Relaxed structures: Fm-3m Na2O(111) on I-42d CuGaSe2(101)

8 cells of Na2O(111) on 3 of CuGaSe2(101), with [1-21] along [11-1]; the film is strained by +1.6% and −1.1% in the plane and −0.1% along its normal. The learned potential PET-MAD placed the film on the substrate, for up to three pairs of terminations. DFT then relaxed up to 6 Å on each side of the interface, with the rest of the substrate held and the rest of the film rigid, and the same atoms of each slab alone.

The interface (30 Cu, 30 Ga, 96 Na, 48 O and 60 Se atoms), relaxed in r2SCAN+rVV10:
264
Lattice="-2.7971 6.1885 0 -13.9858 -6.1885 0 0 0 57.6" pbc="T T F"
Se -15.368 -0.883 7.224
Se -9.774 -0.883 7.224
Se -4.179 -0.883 7.224
Se -12.672 -3.274 8.236
Se -9.874 2.914 8.236
Se -4.28 2.914 8.236
Ga -14.379 0.838 8.413
Ga -8.784 0.838 8.413
Ga -3.19 0.838 8.413
Ga -11.201 -1.532 9.009
Ga -5.606 -1.532 9.009
Ga -2.809 4.657 9.009
Se -12.502 0.423 9.788
Se -6.907 0.423 9.788
Se -1.313 0.423 9.788
Cu -13.873 -3.852 10.229
Cu -11.076 2.336 10.229
Cu -5.482 2.336 10.229
Se -15.382 -2.083 10.926
Se -9.787 -2.083 10.926
Se -6.99 4.105 10.926
Cu -14.018 -0.21 11.542
Cu -8.424 -0.21 11.542
Cu -2.829 -0.21 11.542
Se -12.592 -4.522 12.16
Se -9.795 1.666 12.16
Se -4.201 1.666 12.16
Ga -11.189 -2.662 12.801
Ga -8.392 3.527 12.801
Ga -2.797 3.527 12.801
Se -12.609 -0.798 13.425
Se -7.015 -0.798 13.425
Se -4.217 5.39 13.425
Ga -13.986 -5.124 14.049
Ga -11.189 1.065 14.049
Ga -5.594 1.065 14.049
Se -9.79 -3.251 14.692
Se -6.993 2.938 14.692
Se -1.399 2.938 14.692
Cu -13.986 -1.397 15.296
Cu -8.392 -1.397 15.296
Cu -5.594 4.791 15.296
Se -15.363 0.466 15.92
Se -9.768 0.466 15.92
Se -4.174 0.466 15.92
Cu -11.189 -3.859 16.544
Cu -8.392 2.329 16.544
Cu -2.797 2.329 16.544
Se -12.587 -2.006 17.148
Se -6.993 -2.006 17.148
Se -4.196 4.183 17.148
Ga -11.189 -0.133 17.791
Ga -5.594 -0.133 17.791
Ga -2.797 6.055 17.791
Se -12.609 1.73 18.415
Se -7.014 1.73 18.415
Se -1.42 1.73 18.415
Ga -13.986 -2.595 19.039
Ga -8.392 -2.595 19.039
Ga -5.594 3.593 19.039
Se -15.384 -0.722 19.682
Se -9.79 -0.722 19.682
Se -4.196 -0.722 19.682
Cu -13.986 1.131 20.286
Cu -8.392 1.131 20.286
Cu -2.797 1.131 20.286
Se -12.566 -3.194 20.91
Se -9.768 2.994 20.91
Se -4.174 2.994 20.91
Cu -11.189 -1.331 21.534
Cu -5.594 -1.331 21.534
Cu -2.797 4.858 21.534
Se -12.587 0.523 22.138
Se -6.993 0.523 22.138
Se -1.399 0.523 22.138
Ga -13.986 -3.793 22.781
Ga -11.189 2.396 22.781
Ga -5.594 2.396 22.781
Se -15.406 -1.93 23.405
Se -9.812 -1.93 23.405
Se -7.014 4.259 23.405
Ga -13.986 -0.066 24.029
Ga -8.392 -0.066 24.029
Ga -2.797 -0.066 24.029
Se -12.587 -4.382 24.672
Se -9.79 1.806 24.672
Se -4.196 1.806 24.672
Cu -11.189 -2.529 25.277
Cu -8.392 3.66 25.277
Cu -2.797 3.66 25.277
Se -12.566 -0.665 25.9
Se -6.971 -0.665 25.9
Se -4.174 5.523 25.9
Cu -14.025 -4.97 26.499
Cu -11.186 1.184 26.525
Cu -5.544 1.158 26.556
Se -6.913 3.067 27.039
Se -9.794 -3.144 27.081
Se -1.428 3.07 27.113
Ga -8.415 -1.281 27.723
Ga -13.983 -1.298 27.78
Ga -5.537 4.896 27.823
Se -15.389 0.588 28.301
Se -9.717 0.656 28.344
Se -4.126 0.61 28.407
Ga -11.171 -3.745 28.994
Ga -8.2 2.493 28.971
Ga -2.692 2.489 29.111
Se -6.91 -1.835 29.578
Se -12.559 -1.86 29.703
Cu -11.514 0.295 29.739
Cu -0.334 0.1 29.766
Cu -5.934 0.349 29.823
Se -4.286 4.259 29.842
Cu -8.409 -3.341 30.353
Se -1.265 1.928 30.874
Se -12.977 1.636 31.009
Se -7.121 1.965 30.974
Cu -13.479 -2.677 31.742
Cu -5.786 3.904 31.779
Na -4.754 1.494 32.683
Na -5.718 -1.742 32.838
Na -12.36 -5.07 32.899
Na -11.912 -0.709 32.944
Na -1.858 0.031 32.942
Na -2.042 3.765 32.904
Na -8.655 0.56 32.96
Na -8.926 -3.197 33.208
O -6.06 4.376 33.54
O -13.366 -2.709 33.586
O -9.88 -1.162 33.942
O -16.559 -0.417 33.88
O -6.336 0.289 33.873
O -9.54 2.692 33.921
O -13.023 1.102 33.985
O -2.941 1.899 33.976
Na -7.236 2.405 34.389
Na -14.67 -4.477 34.565
Na -11.195 -3.006 34.555
Na -14.303 -0.73 34.603
Na -3.968 3.909 34.601
Na -7.655 -1.412 34.708
Na -4.176 0.04 34.696
Na -10.779 0.893 34.732
Na -9.898 -1.189 36.247
Na -16.554 -0.406 36.173
Na -6.399 0.413 36.208
Na -2.898 1.928 36.236
Na -9.467 2.704 36.215
Na -13.372 -2.717 36.264
Na -13.047 1.145 36.25
Na -6.073 4.23 36.305
O -14.653 -4.502 36.989
O -11.201 -2.982 37.003
O -7.668 -1.416 37.047
O -14.323 -0.695 37.003
O -4.166 0.09 37.033
O -7.29 2.45 36.997
O -3.87 3.991 37.003
O -10.811 0.898 37.062
Na -12.458 -4.808 37.793
Na -8.94 -3.239 37.791
Na -15.621 -2.456 37.793
Na -5.485 -1.677 37.819
Na -12.097 -0.907 37.812
Na -1.947 -0.128 37.799
Na -8.601 0.634 37.803
Na -5.102 2.157 37.81
Na -14.669 -4.508 39.389
Na -11.173 -2.96 39.389
Na -7.676 -1.413 39.389
Na -14.319 -0.64 39.389
Na -4.18 0.134 39.389
Na -10.823 0.907 39.389
Na -7.326 2.454 39.389
Na -3.83 4.002 39.389
O -12.454 -4.769 40.176
O -8.957 -3.222 40.176
O -15.601 -2.448 40.176
O -5.461 -1.675 40.176
O -12.104 -0.901 40.176
O -1.965 -0.128 40.176
O -8.608 0.646 40.176
O -5.111 2.193 40.176
Na -13.386 -2.709 40.964
Na -9.89 -1.162 40.964
Na -16.533 -0.389 40.964
Na -6.394 0.385 40.964
Na -13.037 1.159 40.964
Na -2.897 1.932 40.964
Na -9.54 2.706 40.964
Na -6.044 4.253 40.964
Na -12.454 -4.765 42.541
Na -8.958 -3.218 42.541
Na -15.601 -2.445 42.541
Na -5.462 -1.671 42.541
Na -12.105 -0.898 42.541
Na -1.965 -0.124 42.541
Na -8.608 0.65 42.541
Na -5.112 2.197 42.541
O -13.386 -2.706 43.327
O -9.89 -1.159 43.327
O -16.533 -0.385 43.327
O -6.393 0.388 43.327
O -13.037 1.162 43.327
O -2.897 1.935 43.327
O -9.54 2.709 43.327
O -6.044 4.256 43.327
Na -14.668 -4.514 44.116
Na -11.172 -2.967 44.116
Na -7.676 -1.42 44.116
Na -14.319 -0.646 44.116
Na -4.179 0.127 44.116
Na -10.822 0.901 44.116
Na -7.326 2.448 44.116
Na -3.829 3.995 44.116
Na -13.387 -2.703 45.692
Na -9.89 -1.155 45.692
Na -16.534 -0.382 45.692
Na -6.394 0.392 45.692
Na -13.037 1.165 45.692
Na -2.898 1.939 45.692
Na -9.541 2.712 45.692
Na -6.044 4.26 45.692
O -14.667 -4.508 46.477
O -11.17 -2.961 46.477
O -7.674 -1.414 46.477
O -14.317 -0.64 46.477
O -4.178 0.134 46.477
O -10.821 0.907 46.477
O -7.324 2.454 46.477
O -3.828 4.001 46.477
Na -12.456 -4.767 47.255
Na -8.959 -3.22 47.255
Na -15.602 -2.447 47.255
Na -5.463 -1.673 47.255
Na -12.106 -0.9 47.255
Na -1.966 -0.126 47.255
Na -8.61 0.648 47.255
Na -5.113 2.195 47.255
Na -14.667 -4.488 48.83
Na -11.17 -2.941 48.83
Na -7.674 -1.394 48.83
Na -14.317 -0.62 48.83
Na -4.177 0.153 48.83
Na -10.821 0.927 48.83
Na -7.324 2.474 48.83
Na -3.828 4.021 48.83
O -12.453 -4.748 49.633
O -8.957 -3.2 49.633
O -15.6 -2.427 49.633
O -5.46 -1.653 49.633
O -12.103 -0.88 49.633
O -1.964 -0.106 49.633
O -8.607 0.667 49.633
O -5.111 2.214 49.633
Na -13.386 -2.678 50.455
Na -9.89 -1.131 50.455
Na -16.533 -0.358 50.455
Na -6.394 0.416 50.455
Na -13.037 1.19 50.455
Na -2.897 1.963 50.455
Na -9.54 2.737 50.455
Na -6.044 4.284 50.455

The strained slab of Fm-3m Na2O(111) alone (96 Na and 48 O atoms), relaxed in r2SCAN+rVV10:
144
Lattice="-2.7971 6.1885 0 -13.9858 -6.1885 0 0 0 30.72" pbc="T T F"
Na -12.442 -4.797 6.652
Na -8.946 -3.25 6.652
Na -15.589 -2.477 6.652
Na -5.449 -1.703 6.652
Na -12.093 -0.93 6.652
Na -1.953 -0.156 6.652
Na -8.596 0.617 6.652
Na -5.1 2.165 6.652
O -13.377 -2.726 7.464
O -9.88 -1.179 7.464
O -16.524 -0.405 7.464
O -6.384 0.368 7.464
O -13.027 1.142 7.464
O -2.888 1.915 7.464
O -9.531 2.689 7.464
O -6.034 4.236 7.464
Na -14.659 -4.534 8.252
Na -11.162 -2.987 8.252
Na -7.666 -1.44 8.252
Na -14.309 -0.666 8.252
Na -4.169 0.107 8.252
Na -10.812 0.881 8.252
Na -7.316 2.428 8.252
Na -3.82 3.975 8.252
Na -13.379 -2.709 9.832
Na -9.882 -1.162 9.832
Na -16.525 -0.389 9.832
Na -6.386 0.385 9.832
Na -13.029 1.159 9.832
Na -2.889 1.932 9.832
Na -9.533 2.706 9.832
Na -6.036 4.253 9.832
O -14.661 -4.515 10.625
O -11.165 -2.968 10.625
O -7.668 -1.421 10.625
O -14.311 -0.647 10.625
O -4.172 0.126 10.625
O -10.815 0.9 10.625
O -7.318 2.447 10.625
O -3.822 3.994 10.625
Na -12.447 -4.775 11.412
Na -8.95 -3.227 11.412
Na -15.594 -2.454 11.412
Na -5.454 -1.68 11.412
Na -12.097 -0.907 11.412
Na -1.957 -0.133 11.412
Na -8.601 0.64 11.412
Na -5.104 2.187 11.412
Na -14.663 -4.497 12.991
Na -11.167 -2.95 12.991
Na -7.67 -1.403 12.991
Na -14.313 -0.629 12.991
Na -4.174 0.144 12.991
Na -10.817 0.918 12.991
Na -7.321 2.465 12.991
Na -3.824 4.012 12.991
O -12.448 -4.758 13.777
O -8.952 -3.211 13.777
O -15.595 -2.438 13.777
O -5.455 -1.664 13.777
O -12.098 -0.89 13.777
O -1.959 -0.117 13.777
O -8.602 0.657 13.777
O -5.106 2.204 13.777
Na -13.38 -2.699 14.566
Na -9.884 -1.151 14.566
Na -16.527 -0.378 14.566
Na -6.388 0.396 14.566
Na -13.031 1.169 14.566
Na -2.891 1.943 14.566
Na -9.534 2.716 14.566
Na -6.038 4.263 14.566
Na -12.449 -4.755 16.142
Na -8.952 -3.207 16.142
Na -15.595 -2.434 16.142
Na -5.456 -1.66 16.142
Na -12.099 -0.887 16.142
Na -1.959 -0.113 16.142
Na -8.602 0.66 16.142
Na -5.106 2.207 16.142
O -13.38 -2.695 16.929
O -9.884 -1.148 16.929
O -16.527 -0.375 16.929
O -6.388 0.399 16.929
O -13.031 1.173 16.929
O -2.891 1.946 16.929
O -9.534 2.72 16.929
O -6.038 4.267 16.929
Na -14.662 -4.504 17.717
Na -11.166 -2.957 17.717
Na -7.67 -1.409 17.717
Na -14.313 -0.636 17.717
Na -4.173 0.138 17.717
Na -10.816 0.911 17.717
Na -7.32 2.458 17.717
Na -3.824 4.006 17.717
Na -13.381 -2.692 19.293
Na -9.884 -1.145 19.293
Na -16.528 -0.371 19.293
Na -6.388 0.402 19.293
Na -13.031 1.176 19.293
Na -2.892 1.95 19.293
Na -9.535 2.723 19.293
Na -6.038 4.27 19.293
O -14.661 -4.497 20.078
O -11.164 -2.95 20.078
O -7.668 -1.403 20.078
O -14.311 -0.629 20.078
O -4.172 0.144 20.078
O -10.815 0.918 20.078
O -7.318 2.465 20.078
O -3.822 4.012 20.078
Na -12.45 -4.757 20.856
Na -8.953 -3.209 20.856
Na -15.597 -2.436 20.856
Na -5.457 -1.662 20.856
Na -12.1 -0.889 20.856
Na -1.96 -0.115 20.856
Na -8.604 0.658 20.856
Na -5.107 2.205 20.856
Na -14.661 -4.477 22.432
Na -11.164 -2.93 22.432
Na -7.668 -1.383 22.432
Na -14.311 -0.61 22.432
Na -4.171 0.164 22.432
Na -10.815 0.937 22.432
Na -7.318 2.485 22.432
Na -3.822 4.032 22.432
O -12.447 -4.737 23.235
O -8.951 -3.19 23.235
O -15.594 -2.416 23.235
O -5.454 -1.643 23.235
O -12.098 -0.869 23.235
O -1.958 -0.096 23.235
O -8.601 0.678 23.235
O -5.105 2.225 23.235
Na -13.381 -2.667 24.056
Na -9.884 -1.12 24.056
Na -16.527 -0.347 24.056
Na -6.388 0.427 24.056
Na -13.031 1.2 24.056
Na -2.891 1.974 24.056
Na -9.534 2.747 24.056
Na -6.038 4.295 24.056

The interface (30 Cu, 30 Ga, 96 Na, 48 O and 60 Se atoms), relaxed in r2SCAN+rVV10:
264
Lattice="-2.7971 6.1885 0 -13.9858 -6.1885 0 0 0 57.6" pbc="T T F"
Se -12.968 1.667 6.995
Se -7.374 1.667 6.995
Se -1.78 1.667 6.995
Cu -14.066 -5.806 7.686
Cu -11.269 0.382 7.686
Cu -5.675 0.382 7.686
Cu -14.308 -3.24 8.281
Cu -8.714 -3.24 8.281
Cu -5.917 2.949 8.281
Se -15.28 -0.962 8.578
Se -9.686 -0.962 8.578
Se -4.092 -0.962 8.578
Ga -13.901 1.01 9.087
Ga -8.307 1.01 9.087
Ga -2.712 1.01 9.087
Se -12.566 -3.348 9.832
Se -9.768 2.841 9.832
Se -4.174 2.84 9.832
Ga -11.184 -1.436 10.428
Ga -5.59 -1.436 10.428
Ga -2.793 4.752 10.428
Se -12.591 0.419 11.067
Se -6.996 0.419 11.067
Se -1.402 0.419 11.067
Cu -13.991 -3.923 11.67
Cu -11.194 2.265 11.67
Cu -5.6 2.265 11.67
Se -15.363 -2.063 12.294
Se -9.768 -2.063 12.294
Se -6.971 4.126 12.294
Cu -13.986 -0.2 12.918
Cu -8.392 -0.199 12.918
Cu -2.797 -0.199 12.918
Se -12.587 -4.535 13.522
Se -9.79 1.654 13.522
Se -4.196 1.654 13.522
Ga -11.189 -2.662 14.165
Ga -8.392 3.527 14.165
Ga -2.797 3.527 14.165
Se -12.609 -0.798 14.789
Se -7.015 -0.798 14.789
Se -4.217 5.39 14.789
Ga -13.986 -5.124 15.413
Ga -11.189 1.065 15.413
Ga -5.594 1.065 15.413
Se -9.79 -3.251 16.056
Se -6.993 2.938 16.056
Se -1.399 2.938 16.056
Cu -13.986 -1.397 16.66
Cu -8.392 -1.397 16.66
Cu -5.594 4.791 16.66
Se -15.363 0.466 17.284
Se -9.768 0.466 17.284
Se -4.174 0.466 17.284
Cu -11.189 -3.859 17.908
Cu -8.392 2.329 17.908
Cu -2.797 2.329 17.908
Se -12.587 -2.006 18.512
Se -6.993 -2.006 18.512
Se -4.196 4.183 18.512
Ga -11.189 -0.133 19.155
Ga -5.594 -0.133 19.155
Ga -2.797 6.055 19.155
Se -12.609 1.73 19.779
Se -7.014 1.73 19.779
Se -1.42 1.73 19.779
Ga -13.986 -2.595 20.403
Ga -8.392 -2.595 20.403
Ga -5.594 3.593 20.403
Se -15.384 -0.722 21.046
Se -9.79 -0.722 21.046
Se -4.196 -0.722 21.046
Cu -13.986 1.131 21.651
Cu -8.392 1.131 21.651
Cu -2.797 1.131 21.651
Se -12.566 -3.194 22.274
Se -9.768 2.994 22.274
Se -4.174 2.994 22.274
Cu -11.189 -1.331 22.898
Cu -5.594 -1.331 22.898
Cu -2.797 4.858 22.898
Se -12.587 0.523 23.503
Se -6.993 0.523 23.503
Se -1.399 0.523 23.503
Ga -13.986 -3.793 24.146
Ga -11.189 2.396 24.146
Ga -5.594 2.396 24.146
Se -15.406 -1.93 24.77
Se -9.812 -1.93 24.77
Se -7.014 4.259 24.77
Ga -13.986 -0.066 25.393
Ga -8.392 -0.066 25.393
Ga -2.797 -0.066 25.393
Se -12.574 -4.383 26.037
Se -9.784 1.8 26.044
Se -4.198 1.794 26.037
Cu -2.823 3.666 26.646
Cu -11.189 -2.518 26.68
Cu -8.383 3.658 26.69
Se -12.569 -0.638 27.273
Se -6.967 -0.645 27.266
Se -4.176 5.545 27.258
Cu -13.871 -5.064 27.955
Cu -11.057 1.13 27.987
Cu -5.459 1.116 27.983
Se -15.288 -3.158 28.371
Se -9.669 -3.142 28.422
Se -6.874 3.02 28.434
Ga -14.014 -1.194 29.154
Ga -8.364 -1.175 29.191
Ga -5.54 4.957 29.2
Ga -11.6 -3.554 29.703
Ga -3.213 2.621 29.688
Ga -8.861 2.665 29.677
Se -15.47 0.545 29.947
Se -9.861 0.53 29.979
Se -4.242 0.517 29.956
Se -12.693 -1.944 30.98
Se -7.007 -1.862 31.033
Se -4.112 4.306 31.025
Na -15.162 -2.108 33.138
Na -12.092 -4.439 33.171
Na -8.597 -2.938 33.211
Na -4.987 -1.308 33.165
Na -11.65 -0.49 33.211
Na -1.562 0.265 33.195
Na -8.237 0.992 33.168
Na -4.755 2.462 33.195
O -14.276 -4.18 34.043
O -10.77 -2.644 34.029
O -7.274 -1.079 34.009
O -13.912 -0.304 34.025
O -3.764 0.461 34.048
O -6.934 2.772 34.019
O -3.419 4.324 34.011
O -10.414 1.244 34.073
Na -12.979 -2.363 34.777
Na -9.485 -0.825 34.816
Na -16.125 -0.054 34.8
Na -5.999 0.712 34.811
Na -12.653 1.494 34.827
Na -2.492 2.284 34.805
Na -9.133 3.053 34.786
Na -5.628 4.585 34.793
Na -14.261 -4.189 36.388
Na -10.777 -2.648 36.399
Na -7.27 -1.107 36.406
Na -13.915 -0.337 36.398
Na -3.768 0.447 36.391
Na -10.416 1.229 36.4
Na -6.927 2.768 36.386
Na -3.423 4.315 36.402
O -12.981 -2.386 37.187
O -9.481 -0.844 37.188
O -16.129 -0.071 37.184
O -5.992 0.703 37.184
O -12.638 1.479 37.195
O -2.495 2.258 37.19
O -9.135 3.036 37.188
O -5.635 4.57 37.182
Na -12.053 -4.451 37.974
Na -8.556 -2.903 37.977
Na -15.194 -2.13 37.977
Na -5.051 -1.354 37.974
Na -11.7 -0.579 37.975
Na -1.559 0.196 37.972
Na -8.203 0.969 37.974
Na -4.709 2.511 37.973
Na -12.98 -2.405 39.56
Na -9.484 -0.858 39.56
Na -16.127 -0.084 39.56
Na -5.987 0.689 39.56
Na -12.631 1.463 39.56
Na -2.491 2.236 39.56
Na -9.134 3.01 39.56
Na -5.638 4.557 39.56
O -12.049 -4.464 40.347
O -8.552 -2.917 40.347
O -15.195 -2.144 40.347
O -5.056 -1.37 40.347
O -11.699 -0.597 40.347
O -1.559 0.177 40.347
O -8.202 0.951 40.347
O -4.706 2.498 40.347
Na -14.263 -4.203 41.135
Na -10.766 -2.656 41.135
Na -7.27 -1.109 41.135
Na -13.913 -0.335 41.135
Na -3.773 0.438 41.135
Na -10.417 1.212 41.135
Na -6.92 2.759 41.135
Na -3.424 4.306 41.135
Na -12.048 -4.468 42.711
Na -8.551 -2.921 42.711
Na -15.195 -2.147 42.711
Na -5.055 -1.374 42.711
Na -11.698 -0.6 42.711
Na -1.559 0.174 42.711
Na -8.202 0.947 42.711
Na -4.705 2.494 42.711
O -14.263 -4.207 43.498
O -10.766 -2.659 43.498
O -7.27 -1.112 43.498
O -13.913 -0.339 43.498
O -3.774 0.435 43.498
O -10.417 1.208 43.498
O -6.92 2.756 43.498
O -3.424 4.303 43.498
Na -12.981 -2.398 44.286
Na -9.484 -0.851 44.286
Na -16.128 -0.078 44.286
Na -5.988 0.696 44.286
Na -12.631 1.47 44.286
Na -2.491 2.243 44.286
Na -9.135 3.017 44.286
Na -5.638 4.564 44.286
Na -14.262 -4.21 45.863
Na -10.766 -2.663 45.863
Na -7.269 -1.116 45.863
Na -13.913 -0.342 45.863
Na -3.773 0.431 45.863
Na -10.416 1.205 45.863
Na -6.92 2.752 45.863
Na -3.423 4.299 45.863
O -12.982 -2.405 46.647
O -9.486 -0.858 46.647
O -16.129 -0.084 46.647
O -5.989 0.69 46.647
O -12.633 1.463 46.647
O -2.493 2.237 46.647
O -9.136 3.01 46.647
O -5.64 4.557 46.647
Na -12.047 -4.466 47.425
Na -8.55 -2.919 47.425
Na -15.194 -2.145 47.425
Na -5.054 -1.372 47.425
Na -11.697 -0.598 47.425
Na -1.557 0.176 47.425
Na -8.201 0.949 47.425
Na -4.704 2.496 47.425
Na -12.983 -2.424 49.001
Na -9.486 -0.877 49.001
Na -16.129 -0.104 49.001
Na -5.99 0.67 49.001
Na -12.633 1.443 49.001
Na -2.493 2.217 49.001
Na -9.136 2.99 49.001
Na -5.64 4.538 49.001
O -12.049 -4.486 49.804
O -8.553 -2.938 49.804
O -15.196 -2.165 49.804
O -5.056 -1.391 49.804
O -11.7 -0.618 49.804
O -1.56 0.156 49.804
O -8.203 0.929 49.804
O -4.707 2.476 49.804
Na -14.263 -4.234 50.625
Na -10.766 -2.687 50.625
Na -7.27 -1.14 50.625
Na -13.913 -0.367 50.625
Na -3.773 0.407 50.625
Na -10.417 1.181 50.625
Na -6.92 2.728 50.625
Na -3.424 4.275 50.625
